Relaxed structures from a DFT study of an adatom of Se on free-standing monolayer PdSe2 (pentagonal)

They can include metastable forms and reference structures, such as a clean host or a free molecule. Learned potentials proposed many of the starting structures, and made any amorphous part.

A slab (Pd24Se49), relaxed in HSE06:
73
Lattice="17.0428 11.6918 0 -17.0428 11.6918 0 0 0 17" pbc="T T F"
Se -1.302 1.421 6.7
Se -2.866 4.329 6.744
Se 2.823 4.317 6.828
Se -6.946 7.245 6.778
Se -1.259 7.247 6.783
Se 4.423 7.238 6.84
Se 14.159 10.141 6.82
Se -14.23 10.162 6.789
Se -8.543 10.171 6.797
Se -2.863 10.17 6.801
Se 2.82 10.157 6.82
Se 8.498 10.155 6.835
Se -12.605 13.097 6.82
Se -6.94 13.094 6.831
Se -1.263 13.088 6.823
Se 4.419 13.079 6.809
Se 10.097 13.078 6.798
Se -2.869 16.008 6.848
Se 2.814 16.004 6.804
Se 8.495 16.007 6.782
Se -1.266 18.917 6.845
Se 4.418 18.926 6.785
Se 10.098 7.239 6.86
Se -8.543 16.011 6.854
Pd -0.648 3.625 7.484
Pd -9.164 6.549 7.518
Pd -3.482 6.552 7.507
Pd -12.006 9.466 7.523
Pd -6.324 9.471 7.532
Pd -0.644 9.473 7.541
Pd -14.822 12.409 7.542
Pd 7.878 12.394 7.549
Pd 13.553 12.398 7.508
Pd 5.038 15.316 7.533
Pd 10.72 15.319 7.509
Pd 2.202 18.238 7.543
Pd 5.042 3.629 7.583
Pd 2.195 6.548 7.552
Pd 7.877 6.55 7.593
Pd 5.038 9.472 7.571
Pd 10.718 9.474 7.583
Pd -9.16 12.395 7.56
Pd -3.483 12.394 7.56
Pd 2.199 12.391 7.55
Pd -6.322 15.319 7.588
Pd -0.641 15.315 7.567
Pd -3.486 18.239 7.594
Pd -0.665 21.141 7.584
Se 0.009 0.009 8.176
Se -4.096 2.943 8.227
Se -5.702 5.858 8.243
Se 1.558 2.939 8.301
Se -0.034 5.848 8.254
Se 5.653 5.86 8.326
Se -9.787 8.778 8.259
Se -4.103 8.777 8.264
Se 1.571 8.778 8.289
Se 7.256 8.785 8.319
Se -11.379 11.693 8.283
Se -5.703 11.695 8.292
Se -0.021 11.7 8.29
Se 5.658 11.709 8.294
Se 11.344 11.718 8.288
Se -9.781 14.622 8.321
Se -4.102 14.619 8.32
Se 1.584 14.623 8.287
Se 7.261 14.632 8.267
Se -5.704 17.549 8.334
Se -0.01 17.542 8.308
Se 5.661 17.549 8.261
Se -4.108 20.476 8.327
Se 1.587 20.468 8.283
Se -0.383 0.568 10.3

A slab (Pd24Se49, charge -1, net moment 1 μB), relaxed in HSE06:
73
Lattice="17.0428 11.6918 0 -17.0428 11.6918 0 0 0 17" pbc="T T F"
Se 8.503 10.147 6.685
Se 10.117 13.099 6.683
Se 8.516 16.028 6.744
Se 10.139 7.2 6.809
Se -6.912 7.266 6.834
Se 4.38 13.1 6.847
Se -2.799 4.319 6.878
Se 4.412 7.215 6.87
Se -1.219 7.253 6.949
Se -8.528 10.163 6.942
Se 2.803 10.158 6.888
Se 14.269 10.154 6.853
Se -8.52 15.976 6.908
Se 2.8 4.278 7.013
Se -2.821 10.198 6.997
Se -6.913 13.084 6.962
Se 2.761 16.018 7.039
Se -1.15 1.368 7.071
Se -12.688 13.049 7.083
Se -1.224 13.134 7.126
Se 4.341 18.939 7.142
Se -2.756 16.05 7.228
Se -14.263 10.127 7.257
Pd 7.9 12.389 7.424
Pd 5.049 9.464 7.536
Pd 10.718 9.468 7.458
Pd 10.734 15.316 7.475
Se -1.134 18.971 7.488
Pd -9.125 6.542 7.572
Pd -3.453 6.543 7.616
Pd 7.905 6.54 7.551
Pd -6.297 9.473 7.647
Pd 13.595 12.39 7.557
Pd 5.048 15.311 7.593
Pd -0.623 3.64 7.741
Pd 5.037 3.609 7.709
Pd 2.215 6.54 7.686
Pd -0.612 9.477 7.723
Pd -9.143 12.392 7.688
Pd 2.216 12.376 7.708
Pd -6.303 15.32 7.697
Pd -11.977 9.473 7.803
Pd -3.458 12.408 7.783
Pd -14.855 12.375 7.947
Pd -3.439 18.265 7.87
Pd -0.578 15.319 8.007
Se 7.291 8.795 8.21
Se 5.705 11.699 8.226
Se 11.333 11.706 8.162
Se 7.299 14.607 8.201
Pd 2.291 18.135 8.188
Se -4.111 2.921 8.27
Se -5.69 5.834 8.277
Se 5.698 5.87 8.339
Se 12.911 8.864 8.317
Pd -0.844 21.266 8.271
Se -9.726 8.744 8.415
Se -4.089 8.759 8.392
Se 1.622 8.778 8.409
Se -5.696 11.69 8.441
Se -9.772 14.623 8.406
Se 5.748 17.501 8.389
Se -5.721 17.579 8.392
Se -0.004 5.88 8.452
Se -11.342 11.703 8.488
Se 0.024 11.68 8.519
Se -4.123 14.622 8.542
Se 1.571 2.967 8.563
Se 1.677 14.58 8.573
Se -0.068 0.103 8.807
Se 0.042 17.488 8.943
Se 2.414 20.096 9.57
Se 0.366 20.812 10.317

A slab (Pd24Se49, charge -1, net moment 1 μB), relaxed in HSE06:
73
Lattice="17.0428 11.6918 0 -17.0428 11.6918 0 0 0 17" pbc="T T F"
Se 8.501 10.149 6.685
Se 10.113 13.1 6.674
Se 8.511 16.032 6.727
Se 10.137 7.203 6.821
Se -6.919 7.272 6.81
Se 4.376 13.106 6.837
Se -2.801 4.319 6.855
Se 4.412 7.218 6.866
Se -1.22 7.258 6.92
Se -8.535 10.171 6.933
Se 2.802 10.163 6.872
Se 14.264 10.155 6.861
Se -8.524 15.982 6.917
Se 2.798 4.279 7.009
Se -2.825 10.207 6.971
Se -6.919 13.092 6.96
Se 2.756 16.025 7.041
Se -1.153 1.367 7.069
Se -12.692 13.053 7.09
Se -1.228 13.143 7.117
Se 4.333 18.945 7.147
Se -2.761 16.057 7.236
Se -14.268 10.13 7.27
Pd 7.896 12.392 7.416
Pd 5.045 9.469 7.529
Pd 10.715 9.473 7.466
Pd 10.73 15.321 7.456
Se -1.14 18.975 7.501
Pd -9.129 6.547 7.557
Pd -3.456 6.547 7.585
Pd 7.901 6.546 7.56
Pd -6.301 9.478 7.626
Pd 13.591 12.394 7.555
Pd 5.044 15.316 7.587
Pd -0.628 3.644 7.726
Pd 5.033 3.614 7.713
Pd 2.211 6.544 7.671
Pd -0.617 9.482 7.697
Pd -9.147 12.398 7.689
Pd 2.212 12.38 7.696
Pd -6.307 15.325 7.704
Pd -11.981 9.478 7.806
Pd -3.461 12.412 7.77
Pd -3.444 18.27 7.884
Pd -14.86 12.381 7.954
Pd -0.582 15.323 8.01
Se -5.692 5.841 8.249
Se 7.286 8.801 8.212
Se 5.7 11.704 8.218
Se 11.328 11.714 8.161
Se 7.297 14.613 8.188
Pd 2.286 18.139 8.197
Se -4.115 2.93 8.254
Se 5.691 5.876 8.342
Se 12.906 8.87 8.331
Pd -0.849 21.27 8.282
Se -0.011 5.886 8.428
Se -9.727 8.747 8.406
Se -4.091 8.762 8.361
Se 1.615 8.783 8.388
Se -5.698 11.691 8.429
Se -9.776 14.626 8.413
Se 5.748 17.505 8.383
Se -5.726 17.582 8.405
Se -11.344 11.707 8.492
Se 0.019 11.681 8.502
Se -4.127 14.622 8.544
Se 1.563 2.975 8.559
Se 1.673 14.58 8.569
Se -0.074 0.108 8.812
Se 0.038 17.489 8.954
Se 2.41 20.096 9.584
Se 0.362 20.82 10.326

A slab (Pd24Se49, charge -2), relaxed in HSE06:
73
Lattice="17.0428 11.6918 0 -17.0428 11.6918 0 0 0 17" pbc="T T F"
Se 8.513 10.164 6.664
Se 10.112 13.109 6.688
Se 4.409 7.233 6.808
Se 10.156 7.2 6.803
Se 8.502 16.049 6.776
Se -2.805 4.319 6.866
Se 2.786 4.283 6.922
Se -6.937 7.277 6.897
Se -1.23 7.258 6.949
Se 14.297 10.144 6.857
Se -14.146 10.211 6.888
Se 2.784 10.178 6.886
Se -12.659 13.056 6.932
Se 4.341 13.127 6.879
Se -8.506 15.979 6.891
Se -8.549 10.14 7.016
Se -6.904 13.08 6.991
Se -1.137 1.347 7.054
Se -2.832 10.204 7.056
Se -1.231 13.135 7.215
Se 2.721 16.047 7.169
Se -2.743 16.044 7.33
Se 4.207 18.988 7.287
Pd 10.726 9.47 7.447
Pd 7.892 12.4 7.415
Pd 7.908 6.549 7.511
Pd 5.038 9.477 7.495
Pd 10.727 15.32 7.487
Pd 5.03 3.618 7.606
Pd -3.458 6.539 7.628
Pd 2.217 6.54 7.625
Pd -9.157 6.556 7.624
Pd 13.61 12.382 7.552
Pd 5.02 15.328 7.637
Se -1.112 18.923 7.566
Pd -0.62 3.629 7.7
Pd -6.309 9.472 7.714
Pd -0.618 9.471 7.75
Pd -9.149 12.392 7.68
Pd -6.307 15.321 7.725
Pd -12.005 9.5 7.825
Pd -14.82 12.385 7.787
Pd 2.199 12.376 7.764
Pd -3.468 12.406 7.857
Pd -3.437 18.264 7.921
Pd -0.585 15.304 8.146
Se 7.281 8.798 8.161
Se 5.696 11.703 8.209
Se 11.342 11.705 8.151
Se 7.281 14.612 8.208
Pd -0.778 21.25 8.229
Se -4.108 2.915 8.256
Se -5.689 5.827 8.301
Se 5.692 5.881 8.269
Se 12.921 8.872 8.318
Se 0.014 5.862 8.41
Se -4.094 8.746 8.435
Se 1.625 8.764 8.393
Se -11.378 11.751 8.429
Se -9.804 14.623 8.351
Se 5.708 17.525 8.42
Se -5.731 17.587 8.411
Pd 2.265 18.111 8.444
Se 1.586 2.954 8.48
Se -9.77 8.746 8.503
Se -5.712 11.693 8.497
Se 0.018 11.659 8.582
Se -4.145 14.62 8.613
Se 1.676 14.561 8.687
Se 0.042 0.052 8.761
Se -0.009 17.47 9.118
Se 2.43 19.932 10.003
Se 0.373 20.909 10.336

A slab (Pd24Se49, charge -2), relaxed in HSE06:
73
Lattice="17.0428 11.6918 0 -17.0428 11.6918 0 0 0 17" pbc="T T F"
Se 2.836 16.006 6.682
Se 4.435 18.947 6.699
Se -14.217 10.192 6.771
Se 4.481 13.045 6.799
Se -1.265 13.078 6.819
Se -2.782 4.361 6.862
Se -1.295 7.21 6.905
Se -2.89 10.129 6.917
Se 2.861 10.134 6.871
Se -8.48 10.159 6.86
Se -12.611 13.114 6.87
Se -6.901 13.098 6.943
Se -2.887 16.018 6.902
Se 8.62 15.988 6.85
Se -1.329 18.964 6.895
Se 2.819 4.289 6.974
Se -6.814 7.19 7.044
Se 4.465 7.233 6.952
Se -8.501 16.044 7.033
Se 10.144 7.284 7.201
Se 14.091 10.191 7.163
Se -1.469 1.443 7.265
Se 8.63 10.195 7.308
Pd 2.217 18.241 7.434
Pd -11.991 9.469 7.485
Pd 2.235 12.391 7.511
Pd -0.635 15.317 7.516
Pd 5.052 15.312 7.454
Pd -9.108 6.533 7.551
Pd 2.22 6.542 7.641
Pd -0.644 9.459 7.592
Pd -14.831 12.397 7.602
Pd -9.132 12.381 7.615
Pd -3.457 12.383 7.632
Se 10.259 13.072 7.55
Pd -0.653 21.169 7.64
Pd 5.059 3.622 7.676
Pd -6.295 9.47 7.695
Pd 5.063 9.471 7.696
Pd -6.292 15.312 7.746
Pd -0.638 3.649 7.793
Pd -3.451 6.534 7.768
Pd 7.902 6.555 7.827
Pd -3.475 18.217 7.774
Pd 7.934 12.413 7.906
Pd 10.785 9.454 8.133
Se 1.608 14.636 8.178
Pd 10.592 15.4 8.214
Se 0.023 17.544 8.233
Se 5.67 17.546 8.161
Se 1.608 20.458 8.216
Se -9.782 8.758 8.254
Se 1.567 8.768 8.326
Se -11.366 11.673 8.286
Se 0.02 11.717 8.269
Se 7.251 14.711 8.313
Se -0.008 5.9 8.393
Se -17.007 11.68 8.406
Se -5.663 11.702 8.409
Se 5.641 11.732 8.396
Pd 13.635 12.26 8.429
Se -9.773 14.591 8.41
Se -4.053 14.604 8.404
Se 1.6 2.9 8.467
Se 5.654 5.844 8.457
Se -4.088 8.792 8.47
Se 7.224 8.768 8.583
Se -5.661 17.501 8.579
Se -5.628 5.891 8.747
Se -4 20.404 8.686
Se 11.361 11.621 9.105
Se -3.239 2.393 9.984
Se 11.749 15.065 10.318

A slab (Pd24Se49, charge +1, net moment 1 μB), relaxed in rev-vdW-DF2:
73
Lattice="17.0348 11.7633 0 -17.0348 11.7633 0 0 0 18" pbc="T T F"
Se -1.304 1.517 7.383
Se 14.074 10.194 7.627
Se -1.262 18.959 7.612
Se -2.904 4.384 7.668
Se -1.25 7.316 7.732
Se -6.934 7.3 7.841
Se -2.864 10.237 7.788
Se -14.165 10.276 7.815
Se -1.244 13.149 7.784
Se -2.889 16.067 7.77
Se 2.856 16.097 7.804
Se 4.476 19.049 7.824
Se 2.87 4.357 7.887
Se -8.544 10.248 7.898
Se 2.858 10.218 7.883
Se -6.938 13.182 7.921
Se 4.468 13.157 7.876
Se 10.153 13.156 7.937
Se 8.516 16.102 7.897
Se 4.457 7.29 7.956
Se 10.107 7.306 7.971
Se 8.524 10.22 7.998
Se -12.575 13.177 7.984
Se -8.544 16.121 7.974
Pd -0.687 21.226 8.266
Pd -0.651 3.657 8.369
Pd -3.47 6.607 8.522
Pd -0.637 15.397 8.517
Pd -3.456 18.329 8.525
Pd 2.218 18.347 8.509
Pd -9.144 6.587 8.644
Pd 2.198 6.586 8.626
Pd -6.307 9.533 8.625
Pd -0.633 9.533 8.558
Pd -3.466 12.465 8.593
Pd 2.221 12.465 8.608
Pd 13.651 12.476 8.559
Pd 5.064 15.407 8.634
Pd 10.758 15.42 8.636
Pd -11.983 9.522 8.651
Pd 5.067 9.532 8.72
Pd 10.772 9.54 8.722
Pd -14.83 12.501 8.659
Pd -9.152 12.474 8.72
Pd 7.919 12.469 8.724
Pd -6.301 15.414 8.688
Pd 5.054 3.65 8.76
Pd 7.893 6.595 8.762
Se 16.934 11.736 8.852
Se -0.029 17.652 9.232
Se 1.509 20.583 9.188
Se -4.012 3.005 9.316
Se 1.517 2.985 9.342
Se -0.071 5.869 9.264
Se -4.062 8.831 9.344
Se -0.02 11.769 9.346
Se 1.582 14.714 9.326
Se -3.988 20.587 9.315
Se -5.675 5.912 9.365
Se -9.759 8.819 9.427
Se 1.57 8.824 9.384
Se -5.675 11.761 9.415
Se -4.053 14.702 9.388
Se -5.635 17.649 9.436
Se 5.657 17.652 9.403
Se 5.661 5.893 9.52
Se 7.28 8.835 9.539
Se -11.365 11.738 9.501
Se 5.672 11.784 9.46
Se 11.427 11.784 9.471
Se -9.747 14.71 9.526
Se 7.284 14.72 9.45
Se 15.449 12.232 10.617

A slab (Pd24Se49), relaxed in rev-vdW-DF2:
73
Lattice="17.0348 11.7633 0 -17.0348 11.7633 0 0 0 18" pbc="T T F"
Se 8.474 10.208 7.205
Se 10.109 13.182 7.173
Se 8.505 16.127 7.218
Se -6.888 7.314 7.296
Se 10.124 7.253 7.317
Se 4.391 13.174 7.349
Se -2.802 4.362 7.385
Se 4.402 7.257 7.424
Se 2.79 10.222 7.426
Se 14.24 10.227 7.35
Se -8.517 10.256 7.384
Se -8.534 16.08 7.424
Se -1.208 7.31 7.474
Se -2.82 10.271 7.494
Se -6.91 13.179 7.457
Se 2.756 16.119 7.506
Se 4.418 19.042 7.514
Se -1.158 1.404 7.554
Se 2.79 4.3 7.579
Se -1.212 13.224 7.625
Se -12.719 13.112 7.695
Se -2.769 16.155 7.68
Se -1.137 19.129 7.925
Pd 10.699 9.528 7.999
Se -14.333 10.129 7.97
Pd 7.891 12.462 7.966
Pd 10.723 15.41 7.993
Pd -9.109 6.582 8.063
Pd 7.893 6.576 8.115
Pd -6.294 9.534 8.146
Pd 5.041 9.518 8.114
Pd 13.573 12.473 8.079
Pd 5.046 15.404 8.111
Pd -3.456 6.591 8.155
Pd -9.141 12.47 8.222
Pd 2.218 12.46 8.25
Pd -6.303 15.419 8.228
Pd 5.029 3.617 8.31
Pd -0.634 3.669 8.297
Pd 2.202 6.575 8.279
Pd -11.956 9.509 8.291
Pd -0.613 9.542 8.28
Pd -3.456 12.49 8.306
Pd -3.44 18.381 8.369
Pd -0.578 15.431 8.494
Pd -14.897 12.419 8.612
Pd 2.303 18.294 8.554
Se 11.307 11.78 8.729
Se -4.115 2.937 8.832
Se -5.704 5.868 8.829
Se 7.294 8.842 8.816
Se 5.696 11.766 8.82
Se 7.303 14.696 8.758
Pd -0.886 21.405 8.793
Se 5.686 5.888 8.95
Se -9.696 8.8 8.909
Se 12.896 8.91 8.885
Se 5.75 17.606 8.917
Se -4.09 8.815 8.952
Se 1.621 8.829 9.019
Se -5.7 11.754 8.991
Se -9.747 14.706 9.008
Se -5.721 17.685 8.952
Se -0.035 5.917 9.065
Se -11.318 11.727 9.087
Se 0.019 11.758 9.1
Se -4.113 14.715 9.089
Se 1.678 14.684 9.118
Se 1.55 2.974 9.18
Se -0.177 0.132 9.401
Se 0.071 17.622 9.401
Se 2.433 20.348 9.868
Se 0.393 20.994 10.827

A slab (Pd24Se49, charge -1, net moment 1 μB), relaxed in rev-vdW-DF2:
73
Lattice="17.0348 11.7633 0 -17.0348 11.7633 0 0 0 18" pbc="T T F"
Se 8.486 10.214 7.175
Se 10.112 13.185 7.163
Se 8.501 16.135 7.22
Se 10.137 7.249 7.301
Se -6.907 7.32 7.312
Se 14.259 10.226 7.319
Se 4.372 13.186 7.343
Se -2.8 4.357 7.361
Se -1.21 7.31 7.449
Se 4.408 7.266 7.371
Se -8.534 10.239 7.423
Se 2.786 10.227 7.398
Se -8.525 16.08 7.413
Se -1.144 1.393 7.539
Se 2.788 4.311 7.51
Se -2.822 10.271 7.497
Se -6.91 13.174 7.461
Se 2.738 16.123 7.542
Se -12.688 13.129 7.585
Se -1.211 13.221 7.639
Se 4.336 19.058 7.596
Se -2.749 16.152 7.716
Se -14.3 10.186 7.753
Pd 7.892 12.464 7.943
Se -1.114 19.095 7.942
Pd 10.709 9.525 7.975
Pd 10.724 15.41 7.982
Pd -9.127 6.584 8.078
Pd -3.455 6.586 8.136
Pd 7.899 6.581 8.085
Pd 5.042 9.522 8.07
Pd 13.587 12.468 8.063
Pd 5.038 15.405 8.114
Pd 5.03 3.63 8.241
Pd 2.21 6.581 8.224
Pd -6.299 9.532 8.164
Pd -9.145 12.467 8.217
Pd -6.301 15.416 8.229
Pd -0.626 3.668 8.262
Pd -11.991 9.526 8.309
Pd -0.613 9.537 8.267
Pd -3.457 12.485 8.315
Pd 2.212 12.453 8.253
Pd -3.43 18.379 8.375
Pd -14.864 12.448 8.47
Pd -0.573 15.416 8.548
Se 11.32 11.775 8.707
Se 7.298 14.693 8.747
Pd 2.288 18.254 8.695
Pd -0.845 21.387 8.738
Se -4.108 2.932 8.811
Se -5.7 5.863 8.819
Se 7.292 8.844 8.773
Se 5.696 11.765 8.788
Se 5.686 5.899 8.905
Se -9.732 8.792 8.948
Se -4.088 8.805 8.948
Se 5.734 17.607 8.929
Se -5.717 17.686 8.947
Se -4.121 20.679 8.857
Se -0.017 5.91 9.02
Se 1.627 8.824 8.988
Se -5.703 11.753 8.999
Se -9.769 14.703 8.976
Se 1.569 2.976 9.121
Se 0.018 11.745 9.103
Se -11.35 11.758 9.051
Se -4.118 14.708 9.101
Se 1.688 14.665 9.153
Se -0.084 0.089 9.35
Se 0.044 17.599 9.492
Se 2.423 20.239 10.079
Se 0.344 20.969 10.837

A slab (Pd24Se49, charge -2), relaxed in rev-vdW-DF2:
73
Lattice="17.0348 11.7633 0 -17.0348 11.7633 0 0 0 18" pbc="T T F"
Se -2.887 4.347 6.788
Se -1.236 7.3 6.781
Se -2.864 10.261 6.824
Se -1.291 1.414 6.852
Se -6.948 7.304 6.898
Se 4.434 7.261 6.942
Se 2.836 10.221 6.892
Se -6.946 13.193 6.935
Se -1.231 13.207 6.915
Se 8.483 16.11 6.925
Se 2.781 4.282 7.044
Se 10.135 7.303 7.007
Se -8.575 10.232 6.978
Se 8.539 10.233 6.977
Se 4.437 13.177 6.96
Se 10.136 13.151 6.992
Se -8.541 16.114 6.996
Se -12.691 13.135 7.13
Se 2.827 16.117 7.054
Se -2.805 16.176 7.052
Se 4.379 19.085 7.147
Se 14.406 10.31 7.249
Se -14.282 10.152 7.337
Se -1.176 19.106 7.277
Pd -0.69 3.664 7.601
Pd -3.464 6.6 7.555
Pd -0.645 9.534 7.583
Pd -3.463 12.484 7.646
Pd -9.144 6.582 7.732
Pd 2.194 6.57 7.684
Pd 7.892 6.591 7.748
Pd -6.315 9.542 7.655
Pd 5.049 9.512 7.692
Pd 2.212 12.446 7.7
Pd 7.897 12.464 7.733
Pd -6.304 15.419 7.735
Pd 10.722 15.42 7.671
Pd 5.02 3.626 7.811
Pd 10.762 9.544 7.78
Pd -9.154 12.47 7.762
Pd 13.576 12.521 7.801
Pd -0.606 15.397 7.812
Pd 5.061 15.394 7.766
Pd -11.981 9.524 7.932
Pd -3.442 18.383 7.872
Pd 2.218 18.318 7.994
Pd -14.864 12.432 8.062
Pd -0.543 21.275 8.279
Se -4.064 3.021 8.43
Se -5.658 5.895 8.386
Se -0.063 5.896 8.373
Se -4.071 8.839 8.361
Se 1.559 8.813 8.39
Se -0.029 11.744 8.418
Se -5.68 11.768 8.423
Se 5.658 5.886 8.505
Se 7.27 8.83 8.489
Se 5.665 11.747 8.477
Se -9.769 14.706 8.54
Se -4.081 14.698 8.486
Se 1.617 14.654 8.544
Se 7.301 14.703 8.497
Se -5.692 17.649 8.543
Se 1.434 2.943 8.562
Se -9.717 8.811 8.567
Se -11.352 11.78 8.623
Se 11.366 11.782 8.576
Se 5.697 17.619 8.561
Se -4.061 20.633 8.609
Se -0.012 17.58 8.739
Se 1.673 20.493 8.979
Se -16.901 11.688 9.281
Se -15.71 11.115 11.219
